Relaxed structures from a DFT study of Ir on Au's site at the top of the slip by 1/6[11-2] on (111) in Au (Fm-3m)

They can include metastable forms and reference structures, such as a clean host or a free molecule. Learned potentials proposed many of the starting structures, and made any amorphous part.

A guest at one site (Au107Ir), relaxed in r2SCAN with the slip held:
108
Lattice="8.7494 -5.0515 0 0 10.1029 0 0.802 0.4631 21.5242" pbc="T T T"
Au 5.828 -1.681 1.148
Au 8.747 -1.685 1.145
Au 1.458 0.842 1.145
Au 4.373 0.843 1.145
Au 7.293 0.843 1.143
Au 2.916 3.366 1.145
Au 8.749 3.368 1.148
Au 1.458 5.887 1.148
Au 4.376 5.894 1.143
Au 7.292 5.893 1.148
Au 2.915 8.418 1.145
Au 5.84 3.372 1.151
Au 8.748 -3.367 3.532
Au 4.36 -0.833 3.543
Au 7.286 -0.84 3.523
Au 2.919 1.685 3.531
Au 5.839 1.686 3.522
Au 8.748 1.679 3.525
Au 1.459 4.192 3.543
Au 4.379 4.214 3.522
Au 2.915 6.729 3.523
Au 5.828 6.737 3.525
Au 1.458 9.26 3.532
Au 7.306 4.218 3.554
Au 7.264 -2.513 5.894
Au 2.9 0.013 5.927
Au 5.82 0.014 5.916
Au 8.743 -0.015 5.911
Au 1.461 2.505 5.927
Au 4.403 2.542 5.893
Au 7.307 2.529 5.92
Au 2.922 5.034 5.916
Au 5.844 5.063 5.92
Au 8.768 5.062 5.936
Au 1.456 7.547 5.894
Au 4.359 7.58 5.911
Au 5.83 -1.682 8.293
Au 8.762 -1.714 8.276
Ir 1.461 0.843 8.26
Au 4.328 0.842 8.303
Au 7.289 0.846 8.294
Au 2.893 3.327 8.303
Au 5.831 3.367 8.299
Au 8.78 3.405 8.306
Au 1.458 5.89 8.293
Au 4.377 5.89 8.294
Au 7.339 5.901 8.306
Au 2.897 8.445 8.276
Au 6.629 -2.9 10.746
Au 2.236 -0.356 10.684
Au 5.18 -0.379 10.747
Au 8.104 -0.388 10.731
Au 0.81 2.115 10.684
Au 6.641 2.142 10.748
Au 2.261 4.676 10.747
Au 5.175 4.68 10.748
Au 0.803 7.19 10.746
Au 3.716 7.213 10.731
Au 3.735 2.156 10.755
Au 8.081 4.666 10.759
Au 5.18 -2.066 13.133
Au 8.11 -2.067 13.111
Au 0.808 0.466 13.122
Au 3.713 0.457 13.122
Au 6.635 0.457 13.132
Au 2.252 2.988 13.122
Au 5.169 2.984 13.135
Au 8.093 2.988 13.137
Au 0.801 5.519 13.133
Au 3.713 5.517 13.132
Au 6.634 5.514 13.137
Au 2.265 8.057 13.111
Au 8.096 -3.747 15.51
Au 3.719 -1.222 15.514
Au 6.639 -1.224 15.51
Au 2.263 1.306 15.512
Au 5.176 1.302 15.515
Au 8.092 1.304 15.515
Au 0.802 3.832 15.514
Au 3.715 3.832 15.515
Au 6.631 3.829 15.514
Au 2.259 6.362 15.51
Au 5.176 6.356 15.515
Au 0.803 8.885 15.51
Au 6.636 -2.905 17.897
Au 2.261 -0.379 17.897
Au 5.177 -0.379 17.9
Au 8.092 -0.38 17.899
Au 0.802 2.147 17.897
Au 3.72 2.148 17.9
Au 6.635 2.147 17.901
Au 2.261 4.673 17.9
Au 5.177 4.673 17.901
Au 8.092 4.672 17.895
Au 0.802 7.199 17.897
Au 3.717 7.198 17.899
Au 5.177 -2.063 20.283
Au 8.093 -2.063 20.284
Au 0.801 0.462 20.282
Au 3.718 0.463 20.285
Au 6.635 0.463 20.286
Au 2.26 2.989 20.285
Au 5.178 2.99 20.287
Au 8.094 2.99 20.285
Au 0.802 5.515 20.283
Au 3.719 5.514 20.286
Au 6.636 5.514 20.285
Au 2.26 8.04 20.284

A guest at one site (Au107Ir), relaxed in r2SCAN with the slip held:
108
Lattice="8.7494 -5.0515 0 0 10.1029 0 0.802 0.4631 21.5242" pbc="T T T"
Au 5.833 -1.69 1.14
Au 8.744 -1.681 1.142
Au 8.755 3.37 1.14
Au 1.452 5.897 1.14
Au 7.296 5.897 1.14
Au 2.916 8.413 1.142
Au 4.375 0.841 1.153
Au 1.474 0.851 1.167
Au 7.275 0.851 1.165
Au 2.916 3.368 1.153
Au 5.834 3.368 1.152
Au 4.375 5.875 1.165
Au 8.76 -3.354 3.534
Au 4.375 -0.874 3.51
Au 7.273 -0.838 3.532
Au 8.737 1.697 3.532
Au 1.431 4.225 3.51
Au 7.32 4.226 3.51
Au 2.91 6.718 3.532
Au 5.839 6.718 3.532
Au 1.476 9.264 3.534
Au 2.936 1.695 3.555
Au 5.813 1.697 3.555
Au 4.376 4.185 3.555
Au 7.292 -2.525 5.905
Au 2.934 0.032 5.905
Au 5.815 0.034 5.901
Au 8.751 -0.001 5.902
Au 1.495 2.525 5.905
Ir 4.37 2.523 5.89
Au 7.254 2.527 5.903
Au 2.937 5.018 5.901
Au 5.815 5.019 5.903
Au 8.749 5.051 5.905
Au 1.459 7.577 5.905
Au 4.375 7.579 5.902
Au 5.839 -1.667 8.279
Au 8.766 -1.697 8.287
Au 1.426 0.823 8.306
Au 7.323 0.823 8.302
Au 4.381 0.872 8.254
Au 5.802 3.35 8.252
Au 2.946 3.358 8.254
Au 8.731 3.353 8.287
Au 1.476 5.89 8.279
Au 4.374 5.93 8.302
Au 7.269 5.885 8.287
Au 2.913 8.44 8.287
Au 6.628 -2.9 10.739
Au 5.167 -0.365 10.719
Au 8.091 -0.385 10.748
Au 3.72 2.148 10.732
Au 6.639 2.158 10.729
Au 2.268 4.658 10.719
Au 5.188 4.671 10.729
Au 8.095 4.674 10.74
Au 0.802 7.19 10.739
Au 3.712 7.2 10.748
Au 2.26 -0.381 10.751
Au 0.8 2.147 10.751
Au 5.176 -2.058 13.13
Au 8.09 -2.063 13.136
Au 0.798 0.461 13.135
Au 3.72 0.465 13.13
Au 6.635 0.464 13.124
Au 2.263 2.989 13.13
Au 5.178 2.99 13.129
Au 8.095 2.986 13.134
Au 0.805 5.511 13.13
Au 3.719 5.514 13.124
Au 6.633 5.517 13.134
Au 2.259 8.038 13.136
Au 8.093 -3.746 15.521
Au 3.719 -1.22 15.515
Au 6.633 -1.219 15.517
Au 2.259 1.304 15.515
Au 5.178 1.305 15.514
Au 8.092 1.305 15.518
Au 0.803 3.83 15.515
Au 3.719 3.832 15.514
Au 6.635 3.831 15.516
Au 2.261 6.354 15.517
Au 5.176 6.356 15.518
Au 0.803 8.882 15.521
Au 6.635 -2.905 17.904
Au 2.262 -0.378 17.903
Au 5.177 -0.379 17.903
Au 8.093 -0.379 17.9
Au 0.804 2.148 17.903
Au 3.718 2.147 17.899
Au 6.635 2.147 17.903
Au 2.26 4.673 17.903
Au 5.177 4.672 17.903
Au 8.093 4.673 17.904
Au 0.802 7.198 17.904
Au 3.718 7.198 17.9
Au 5.176 -2.07 20.29
Au 8.095 -2.062 20.285
Au 0.808 0.466 20.291
Au 3.72 0.464 20.29
Au 6.634 0.462 20.288
Au 2.262 2.99 20.29
Au 5.176 2.988 20.289
Au 8.092 2.989 20.289
Au 0.796 5.518 20.29
Au 3.717 5.514 20.288
Au 6.634 5.513 20.289
Au 2.262 8.041 20.285

A guest at one site (Au107Ir), relaxed in r2SCAN with the slip held:
108
Lattice="8.7494 -5.0515 0 0 10.1029 0 0.802 0.4631 21.5242" pbc="T T T"
Au 8.722 -1.668 1.129
Au 5.86 3.384 1.127
Au 2.917 8.388 1.129
Au 5.815 -1.68 1.151
Au 1.48 0.854 1.176
Au 4.353 0.855 1.176
Au 7.279 0.855 1.15
Au 2.917 3.342 1.176
Au 8.767 3.371 1.151
Au 1.453 5.876 1.151
Au 4.38 5.876 1.15
Au 7.303 5.907 1.151
Au 8.786 -3.369 3.522
Au 4.355 -0.809 3.521
Au 7.291 -0.842 3.521
Ir 2.917 1.684 3.52
Au 5.796 1.685 3.521
Au 8.75 1.683 3.521
Au 1.477 4.176 3.521
Au 4.357 4.177 3.521
Au 7.291 4.209 3.521
Au 2.916 6.735 3.521
Au 5.833 6.736 3.521
Au 1.476 9.293 3.522
Au 7.304 -2.539 5.893
Au 2.916 0.026 5.866
Au 5.86 -0.016 5.914
Au 8.768 -0.004 5.892
Au 1.481 2.512 5.866
Au 4.353 2.513 5.866
Au 7.28 2.512 5.892
Au 5.815 5.049 5.892
Au 8.721 5.035 5.916
Au 2.916 5.083 5.914
Au 1.453 7.595 5.893
Au 4.381 7.595 5.892
Au 5.841 -1.687 8.294
Au 8.768 -1.691 8.265
Au 1.455 0.84 8.279
Au 4.375 0.841 8.28
Au 7.297 0.838 8.29
Au 2.916 3.368 8.28
Au 5.814 3.357 8.264
Au 8.743 3.364 8.295
Au 1.46 5.902 8.294
Au 4.374 5.9 8.29
Au 7.284 5.89 8.295
Au 2.919 8.439 8.265
Au 6.63 -2.905 10.746
Au 2.26 -0.378 10.737
Au 5.18 -0.375 10.744
Au 8.095 -0.385 10.735
Au 0.802 2.146 10.737
Au 3.718 2.147 10.74
Au 6.636 2.15 10.736
Au 2.265 4.674 10.744
Au 5.18 4.672 10.736
Au 8.092 4.672 10.747
Au 0.799 7.195 10.746
Au 3.714 7.203 10.735
Au 5.174 -2.062 13.135
Au 8.094 -2.062 13.132
Au 0.801 0.463 13.133
Au 3.719 0.463 13.133
Au 6.635 0.465 13.135
Au 2.26 2.989 13.133
Au 5.178 2.989 13.132
Au 8.094 2.988 13.139
Au 0.801 5.512 13.135
Au 3.72 5.514 13.135
Au 6.635 5.515 13.139
Au 2.261 8.041 13.132
Au 8.095 -3.746 15.521
Au 3.718 -1.221 15.522
Au 6.635 -1.221 15.518
Au 2.259 1.304 15.518
Au 5.176 1.305 15.522
Au 8.093 1.305 15.522
Au 0.801 3.831 15.522
Au 3.719 3.83 15.522
Au 6.635 3.831 15.522
Au 2.26 6.356 15.518
Au 5.176 6.356 15.522
Au 0.804 8.883 15.521
Au 6.636 -2.904 17.903
Au 2.262 -0.378 17.908
Au 5.176 -0.379 17.907
Au 8.087 -0.375 17.908
Au 0.804 2.148 17.908
Au 3.718 2.146 17.908
Au 6.633 2.147 17.907
Au 2.259 4.672 17.907
Au 5.176 4.671 17.907
Au 8.099 4.676 17.908
Au 0.803 7.199 17.903
Au 3.718 7.191 17.908
Au 5.177 -2.069 20.283
Au 8.088 -2.06 20.284
Au 0.817 0.472 20.309
Au 3.719 0.462 20.297
Au 6.619 0.472 20.308
Au 2.26 2.989 20.297
Au 5.177 2.989 20.296
Au 8.099 2.991 20.282
Au 0.796 5.518 20.283
Au 3.718 5.496 20.308
Au 6.64 5.518 20.282
Au 2.26 8.034 20.284

A guest at one site (Au107Ir), relaxed in r2SCAN with the slip held:
108
Lattice="8.7494 -5.0515 0 0 10.1029 0 0.802 0.4631 21.5242" pbc="T T T"
Au 5.833 -1.684 1.14
Au 8.768 -1.717 1.14
Ir 1.458 0.842 1.14
Au 4.338 0.843 1.14
Au 7.292 0.841 1.14
Au 2.899 3.335 1.14
Au 5.833 3.368 1.14
Au 8.767 3.4 1.14
Au 1.458 5.893 1.14
Au 4.374 5.894 1.14
Au 7.328 5.893 1.14
Au 2.898 8.452 1.14
Au 8.771 -3.381 3.485
Au 4.401 -0.857 3.532
Au 7.309 -0.846 3.511
Au 2.895 1.671 3.485
Au 5.821 1.671 3.51
Au 8.744 1.701 3.511
Au 1.458 4.24 3.532
Au 4.358 4.206 3.51
Au 7.264 4.194 3.534
Au 5.845 6.722 3.511
Au 2.922 6.752 3.511
Au 1.458 9.286 3.485
Au 7.307 -2.535 5.877
Au 2.917 0 5.889
Au 5.838 -0.003 5.902
Au 8.75 0.006 5.902
Au 1.458 2.527 5.889
Au 4.359 2.517 5.877
Au 7.286 2.522 5.903
Au 5.827 5.049 5.903
Au 2.916 5.057 5.902
Au 8.749 5.051 5.89
Au 1.458 7.596 5.877
Au 4.38 7.574 5.902
Au 5.839 -1.686 8.285
Au 8.749 -1.683 8.286
Au 1.46 0.843 8.284
Au 4.373 0.841 8.286
Au 7.291 0.842 8.29
Au 2.915 3.367 8.286
Au 5.826 3.364 8.283
Au 8.749 3.369 8.287
Au 1.459 5.9 8.285
Au 4.375 5.893 8.29
Au 7.293 5.893 8.287
Au 2.917 8.419 8.286
Au 6.636 -2.904 10.744
Au 2.26 -0.379 10.743
Au 5.176 -0.379 10.745
Au 8.094 -0.379 10.745
Au 0.802 2.147 10.743
Au 3.72 2.148 10.745
Au 6.634 2.148 10.744
Au 2.259 4.672 10.745
Au 5.177 4.672 10.744
Au 8.091 4.671 10.744
Au 0.803 7.199 10.744
Au 3.719 7.199 10.745
Au 5.177 -2.063 13.137
Au 8.093 -2.062 13.14
Au 0.801 0.462 13.136
Au 3.718 0.463 13.14
Au 6.634 0.463 13.139
Au 2.26 2.988 13.14
Au 5.177 2.989 13.14
Au 8.094 2.989 13.139
Au 0.802 5.514 13.137
Au 3.719 5.514 13.139
Au 6.636 5.515 13.139
Au 2.26 8.04 13.14
Au 8.095 -3.746 15.526
Au 3.717 -1.221 15.525
Au 6.629 -1.217 15.527
Au 2.259 1.304 15.526
Au 5.175 1.306 15.526
Au 8.094 1.306 15.521
Au 0.801 3.83 15.525
Au 3.718 3.829 15.526
Au 6.641 3.834 15.527
Au 2.26 6.35 15.527
Au 5.178 6.357 15.521
Au 0.804 8.883 15.526
Au 6.63 -2.902 17.902
Au 2.261 -0.379 17.915
Au 5.161 -0.37 17.926
Au 8.088 -0.376 17.901
Au 0.802 2.147 17.915
Au 3.719 2.147 17.914
Au 6.641 2.149 17.901
Au 2.26 4.655 17.926
Au 5.182 4.676 17.901
Au 8.108 4.681 17.927
Au 0.802 7.192 17.902
Au 3.718 7.192 17.901
Au 5.159 -2.059 20.293
Au 8.066 -2.047 20.272
Au 0.824 0.476 20.318
Au 3.697 0.476 20.319
Au 6.623 0.476 20.293
Au 2.261 2.964 20.319
Au 5.204 3.005 20.271
Au 8.111 2.992 20.293
Au 0.796 5.497 20.293
Au 3.724 5.497 20.293
Au 6.646 5.528 20.293
Au 2.261 8.009 20.272

A guest at one site (Au107Ir), relaxed in r2SCAN with the slip held:
108
Lattice="8.7494 -5.0515 0 0 10.1029 0 0.802 0.4631 21.5242" pbc="T T T"
Au 5.851 -1.688 1.129
Au 1.436 0.829 1.103
Au 4.363 0.828 1.129
Au 7.286 0.859 1.129
Au 2.899 3.365 1.129
Au 8.749 3.393 1.103
Au 1.464 5.911 1.129
Au 4.387 5.88 1.129
Au 7.313 5.88 1.103
Au 8.749 -1.653 1.15
Au 5.806 3.352 1.152
Au 2.943 8.403 1.15
Au 8.749 -3.367 3.507
Au 4.38 -0.845 3.52
Au 7.291 -0.836 3.52
Au 2.901 1.675 3.495
Au 5.828 1.68 3.521
Au 8.749 1.702 3.496
Au 1.458 4.216 3.52
Au 4.369 4.207 3.521
Au 7.291 4.209 3.508
Au 2.922 6.732 3.52
Au 5.849 6.726 3.496
Au 1.459 9.261 3.507
Au 7.293 -2.525 5.897
Au 2.915 -0.001 5.896
Au 5.831 -0.001 5.901
Au 8.749 0.007 5.895
Au 1.457 2.525 5.896
Au 4.369 2.522 5.895
Au 7.292 2.527 5.896
Au 2.915 5.051 5.901
Au 5.835 5.051 5.896
Au 8.75 5.052 5.895
Au 1.459 7.578 5.897
Au 4.381 7.573 5.895
Au 5.832 -1.684 8.293
Au 8.75 -1.683 8.29
Au 1.459 0.842 8.291
Au 4.374 0.843 8.292
Au 7.29 0.841 8.29
Au 2.917 3.366 8.292
Au 5.833 3.368 8.289
Au 8.75 3.368 8.291
Au 1.458 5.893 8.293
Au 4.374 5.893 8.29
Au 7.291 5.894 8.291
Au 2.918 8.419 8.29
Au 6.634 -2.905 10.75
Au 2.26 -0.379 10.749
Au 8.094 -0.378 10.747
Au 0.802 2.147 10.749
Au 6.635 2.148 10.747
Au 5.178 4.672 10.747
Au 8.093 4.672 10.748
Au 0.801 7.197 10.75
Au 3.719 7.198 10.747
Au 5.178 -0.378 10.75
Au 3.718 2.147 10.751
Au 2.261 4.673 10.75
Au 5.171 -2.059 13.145
Au 8.092 -2.064 13.143
Au 0.801 0.463 13.145
Au 3.717 0.463 13.144
Au 6.636 0.464 13.139
Au 2.26 2.987 13.144
Au 5.182 2.992 13.145
Au 8.094 2.99 13.144
Au 0.802 5.507 13.145
Au 3.72 5.515 13.139
Au 6.636 5.515 13.144
Au 2.259 8.04 13.143
Au 8.093 -3.746 15.533
Au 3.703 -1.212 15.544
Au 6.629 -1.218 15.52
Au 2.261 1.305 15.532
Au 5.183 1.308 15.519
Au 8.093 1.299 15.52
Au 0.802 3.812 15.544
Au 3.724 3.835 15.519
Au 6.65 3.84 15.545
Au 2.26 6.35 15.52
Au 5.171 6.359 15.52
Au 0.802 8.882 15.533
Au 6.608 -2.889 17.89
Au 2.239 -0.366 17.937
Au 5.165 -0.366 17.911
Au 8.088 -0.396 17.911
Au 0.803 2.122 17.937
Au 6.652 2.15 17.911
Au 3.746 2.163 17.888
Au 2.266 4.655 17.911
Au 5.188 4.686 17.911
Au 8.115 4.685 17.936
Au 0.802 7.167 17.89
Au 3.701 7.202 17.911
Au 5.177 -2.063 20.282
Au 8.112 -2.096 20.282
Ir 0.802 0.463 20.282
Au 3.682 0.464 20.282
Au 6.635 0.462 20.282
Au 2.242 2.956 20.282
Au 5.177 2.989 20.282
Au 8.111 3.021 20.282
Au 0.802 5.515 20.282
Au 3.718 5.515 20.282
Au 6.672 5.514 20.282
Au 2.241 8.073 20.282
